Relaxed surfaces of Cs5HI4 (P4/m)

Miller indices refer to the conventional cell with roughly a = 9.9 Å, c = 4.4 Å. A slab's termination, or an adsorbate's site, needn't be the most stable one. Unless it was free, the lattice is the bulk crystal's, which may come from another functional.

A (121) slab (30 Cs, 6 H and 24 I atoms), relaxed in r2SCAN+rVV10 with the first 20 atoms held:
60
Lattice="10.8947 0 0 3.6113 12.8324 0 0 0 32.3298" pbc="T T F"
Cs 5.376 4.006 14.473
Cs 1.986 6.374 14.493
I 5.39 0.016 14.583
Cs 9.059 1.257 14.594
I 1.833 2.499 14.605
I 9.088 5.13 14.555
H 5.417 7.674 14.594
I 12.64 10.217 14.634
Cs 8.848 8.973 14.695
Cs 5.458 11.341 14.715
Cs 7.182 6.564 17.615
Cs 3.792 8.932 17.635
I 7.196 2.573 17.724
Cs 10.864 3.815 17.736
I 3.638 5.057 17.747
I 10.894 7.688 17.696
H 7.223 10.231 17.736
Cs 10.653 11.531 17.837
I 14.446 12.775 17.775
Cs 3.652 1.067 17.857
I 8.891 12.816 8.117
I 9.095 4.972 8.196
I 5.423 7.621 8.211
I 12.655 10.144 8.224
Cs 8.898 1.169 8.277
Cs 9.067 8.839 8.26
Cs 5.345 11.387 8.302
Cs 5.176 3.854 8.588
Cs 1.897 6.161 8.656
H 2.277 3.196 9.213
Cs 3.542 1.387 11.359
I 7.248 2.523 11.43
Cs 11.02 3.795 11.369
I 7.197 10.236 11.421
Cs 10.828 11.48 11.411
I 3.59 12.755 11.375
I 10.794 7.648 11.494
Cs 7.019 6.385 11.553
Cs 3.662 8.715 11.595
H 3.856 5.485 11.703
H 8.784 12.42 20.627
Cs 8.978 9.19 20.735
I 12.74 10.257 20.836
Cs 5.62 11.52 20.777
I 1.78 2.549 20.9
Cs 1.811 6.425 20.919
I 5.442 7.669 20.909
Cs 8.903 1.278 20.961
Cs 5.487 3.685 20.971
I 9.049 5.15 20.955
H 6.751 1.876 23.117
Cs 3.853 1.219 23.742
Cs 10.742 11.744 23.674
Cs 7.294 6.518 24.028
I 10.828 0.1 24.134
Cs 11.024 3.903 24.053
I 10.879 7.761 24.106
Cs 3.572 9.066 24.07
I 7.217 10.284 24.118
I 3.749 5.089 24.213
